Relaxed surfaces of YP (Fm-3m)

Miller indices refer to the conventional cell with roughly a = 5.7 Å. A slab's termination, or an adsorbate's site, needn't be the most stable one. Unless it was free, the lattice is the bulk crystal's, which may come from another functional.

A (100) slab with H added as an adsorbate (HP12Y12), relaxed in r2SCAN with the first 16 atoms held:
25
Lattice="8.0369 0 0 0 8.0369 0 0 0 20.9829" pbc="T T F"
P 2.009 2.009 6.372
P 6.028 2.009 6.372
P 2.009 6.028 6.372
P 6.028 6.028 6.372
Y 0 0 6.491
Y 4.018 0 6.491
Y 0 4.018 6.491
Y 4.018 4.018 6.491
P 0 0 9.241
P 4.018 0 9.241
Y 2.009 2.009 9.241
Y 6.028 2.009 9.241
P 0 4.018 9.241
P 4.018 4.018 9.241
Y 2.009 6.028 9.241
Y 6.028 6.028 9.241
Y 4.095 4.077 11.979
Y 8.03 4.06 11.952
Y 4.095 7.979 11.979
Y 8.03 7.995 11.952
P 6.063 2.009 12.149
P 6.071 6.028 12.138
P 2.107 2.009 12.167
P 2.038 6.028 12.153
H 1.08 2.009 13.19

A (100) slab with H added as an adsorbate (HP12Y12), relaxed in r2SCAN with the first 16 atoms held:
25
Lattice="8.0369 0 0 0 8.0369 0 0 0 20.9829" pbc="T T F"
P 2.009 2.009 6.372
P 6.028 2.009 6.372
P 2.009 6.028 6.372
P 6.028 6.028 6.372
Y 0 0 6.491
Y 4.018 0 6.491
Y 0 4.018 6.491
Y 4.018 4.018 6.491
P 0 0 9.241
P 4.018 0 9.241
Y 2.009 2.009 9.241
Y 6.028 2.009 9.241
P 0 4.018 9.241
P 4.018 4.018 9.241
Y 2.009 6.028 9.241
Y 6.028 6.028 9.241
Y 8.013 8.013 11.949
Y 4.093 4.093 11.986
Y 8.013 4.086 11.961
Y 4.086 8.013 11.961
P 6.052 6.052 12.139
P 6.056 2.029 12.152
P 2.059 2.059 12.189
P 2.029 6.056 12.152
H 1.528 1.528 13.415
